Relaxed point defects in TaW3 (Fm-3m)

Each is one defect in a periodic cell, named by the atoms that it adds and removes. Nearby atoms may have rearranged, and its site needn't be the most stable one. Unless it was free, the lattice is the bulk crystal's, which may come from another functional.

One interstitial P atom (PTa16W48), relaxed in r2SCAN with the lattice free:
65
Lattice="6.4708 -6.4088 -6.4088 6.4707 6.4088 6.4088 6.4708 -6.4104 6.4104" pbc="T T T"
W 6.473 -6.406 -3.211
Ta 6.473 -3.231 -3.209
W 9.709 -3.227 -3.2
W 11.296 -8.021 -1.604
W 8.088 -4.82 -1.607
W 1.651 -1.618 -1.61
W 4.876 -1.635 -1.605
W 8.071 -1.635 -1.605
W 11.296 -1.618 -1.61
Ta 6.473 -6.409 -0.005
W 9.709 -6.412 -0.015
W 6.473 -3.233 -0.004
Ta 9.709 -3.225 -0.012
W 3.32 -0.061 0.042
W 9.626 -0.061 0.042
Ta 12.944 -0.068 0.05
Ta 6.473 -0.033 0.014
W 12.944 -9.564 0.059
W 11.333 -8.029 1.594
W 8.121 -4.823 1.594
W 11.347 -4.817 1.578
W 4.854 -1.616 1.598
W 8.093 -1.616 1.598
W 11.325 -1.614 1.596
W 1.651 1.592 1.6
W 4.876 1.586 1.616
W 8.071 1.586 1.616
W 11.296 1.592 1.6
Ta 6.473 -3.163 3.144
Ta 9.788 -6.472 3.15
Ta 16.1 -6.472 3.15
W 12.944 -6.436 3.187
W 9.791 -3.17 3.152
Ta 12.944 -3.198 3.18
W 16.097 -3.17 3.152
Ta 3.238 -0.006 3.206
W 6.473 -0.014 3.215
Ta 9.709 -0.006 3.206
Ta 6.473 3.191 3.212
W 9.709 3.181 3.209
P 6.473 -4.821 4.802
W 8.612 -4.821 4.802
W 11.401 -4.821 4.802
W 14.488 -4.821 4.802
W 17.276 -4.821 4.802
W 8.121 -1.613 4.804
W 11.347 -1.596 4.799
W 14.541 -1.596 4.799
W 4.858 1.589 4.801
W 8.088 1.589 4.801
W 11.329 1.589 4.801
W 12.944 -3.205 6.418
Ta 6.473 -0.013 6.39
W 9.709 -0.003 6.394
W 6.473 3.192 6.388
Ta 9.709 3.184 6.396
Ta 9.788 -3.169 6.454
Ta 16.1 -3.169 6.454
W 8.084 -1.62 8.003
W 11.333 -1.613 8.01
W 14.555 -1.613 8.01
W 8.071 1.592 7.986
W 11.296 1.586 8.003
W 8.093 4.794 8.005
W 12.944 -0.077 9.546
